Relaxed structures: GaSb/In0.4375Ga0.5625As0.5625Sb0.4375 on In0.4375Ga0.5625As0.5625Sb0.4375(001)

Each layer is strained to the substrate's lattice, and an alloy is one quasirandom cell.

Bulk GaSb, strained in its (001) plane (GaSb), relaxed in r2SCAN+rVV10:
{"group": "I-4m2", "cell": {"a": 4.27, "c": 6.169}, "sites": [["Ga", "2a", 0, 0, 0], ["Sb", "2d", 0, 0.5, 0.75]]}

Bulk In0.4375Ga0.5625As0.5625Sb0.4375, strained in its (001) plane (9 As, 9 Ga, 7 In and 7 Sb atoms), relaxed in r2SCAN+rVV10:
32
Lattice="8.5404 0 0 0 8.5404 0 0 0 12.0573" pbc="T T T"
Ga 4.299 0.098 0.703
Ga 8.502 8.49 0.793
Ga 4.317 4.213 0.903
In 8.505 4.306 0.993
Sb 2.176 8.467 2.231
Sb 6.355 0.027 2.333
As 2.279 4.331 2.326
As 6.268 4.239 2.417
Ga 2.326 6.325 3.763
Ga 6.26 6.31 3.751
In 2.187 2.195 3.882
Ga 6.345 2.228 3.853
Sb 0.01 6.36 5.076
As 8.41 2.195 5.192
As 4.309 6.367 5.277
As 4.4 2.156 5.377
Ga 4.382 8.507 6.628
In 8.393 0.066 6.7
Ga 4.322 4.286 6.73
In 8.506 4.22 6.834
Sb 2.244 0.041 8.124
As 2.273 4.227 8.131
As 6.253 8.463 8.24
As 6.276 4.348 8.258
Ga 6.315 6.4 9.643
In 6.263 2.141 9.745
In 2.178 6.31 9.698
In 2.3 2.231 9.827
Sb 8.413 6.426 11.235
Sb 8.535 2.096 11.366
Sb 4.363 6.373 11.39
As 4.305 2.207 11.499

A superlattice of the two layers (14 As, 39 Ga, 9 In and 34 Sb atoms), relaxed in r2SCAN:
96
Lattice="8.5404 0 0 0 8.5404 0 0 0 36.5982" pbc="T T T"
Ga 8.52 0.072 0.729
Ga 4.282 4.275 0.738
Ga 4.281 8.532 0.71
Ga 8.52 4.201 0.798
Sb 2.136 0.018 2.259
Sb 2.145 4.252 2.294
Sb 6.388 4.274 2.328
Sb 6.397 8.535 2.291
Ga 2.155 2.127 3.846
Ga 6.385 2.126 3.848
Ga 2.13 6.414 3.812
Ga 6.407 6.413 3.854
Sb 0.001 2.13 5.378
Sb 4.269 2.128 5.415
Sb 0.009 6.41 5.387
Sb 4.259 6.413 5.385
Ga 0.003 0.002 6.94
Ga 0.003 4.268 6.93
Ga 4.267 4.277 6.942
Ga 4.267 8.534 6.953
Sb 2.133 -0.001 8.498
Sb 2.132 4.272 8.493
Sb 6.41 4.274 8.487
Sb 6.409 8.538 8.493
Ga 2.135 2.136 10.043
Ga 6.41 2.136 10.04
Ga 2.134 6.406 10.048
Ga 6.411 6.406 10.046
Sb 0.003 2.13 11.598
Sb 4.272 2.137 11.587
Sb 0.002 6.412 11.6
Sb 4.274 6.403 11.595
Ga 4.273 0.004 13.138
Ga 0.005 4.272 13.136
Ga 4.271 4.266 13.146
Ga 0.004 0 13.164
Sb 6.395 0.006 14.702
Sb 2.132 4.273 14.692
Sb 6.415 4.264 14.683
Sb 2.154 8.539 14.705
Ga 2.14 2.143 16.247
Ga 6.392 6.393 16.229
Ga 6.415 2.147 16.255
Ga 2.158 6.398 16.256
Sb 0.011 2.092 17.802
Sb 4.273 2.184 17.798
Sb 4.291 6.367 17.817
Sb 8.531 6.443 17.756
Ga 4.293 0.017 19.264
Ga 8.524 8.516 19.349
Ga 4.281 4.264 19.449
In 0.001 4.292 19.53
Sb 2.182 8.473 20.813
Sb 6.363 0.015 20.88
As 2.28 4.33 20.917
As 6.273 4.251 20.938
Ga 2.314 6.33 22.348
Ga 6.272 6.305 22.316
Ga 6.34 2.233 22.398
In 2.195 2.193 22.47
Sb 0.005 6.361 23.67
As 8.404 2.197 23.763
As 4.315 6.368 23.85
As 4.411 2.159 23.955
Ga 4.388 8.508 25.215
In 8.391 0.073 25.291
Ga 4.324 4.287 25.316
In 8.505 4.217 25.424
Sb 2.249 0.041 26.723
As 2.276 4.224 26.73
As 6.253 8.465 26.838
As 6.274 4.344 26.854
Ga 6.311 6.398 28.24
In 2.19 6.307 28.308
In 6.261 2.142 28.352
In 2.309 2.23 28.438
Sb 8.409 6.422 29.83
Sb 8.533 2.1 29.971
Sb 4.374 6.373 30.017
As 4.31 2.209 30.128
Ga 4.303 0.1 31.4
Ga 8.493 8.486 31.443
Ga 4.329 4.214 31.607
In 8.486 4.311 31.658
Sb 2.151 8.458 32.896
Sb 6.375 0.025 33.025
As 2.256 4.341 32.993
As 6.286 4.238 33.151
Ga 2.275 6.324 34.445
In 2.14 2.197 34.524
Ga 6.27 6.329 34.479
Ga 6.38 2.203 34.586
Sb 0.007 6.372 35.87
As 4.265 6.387 35.941
As 4.344 2.144 36.007
As 8.449 2.171 35.983
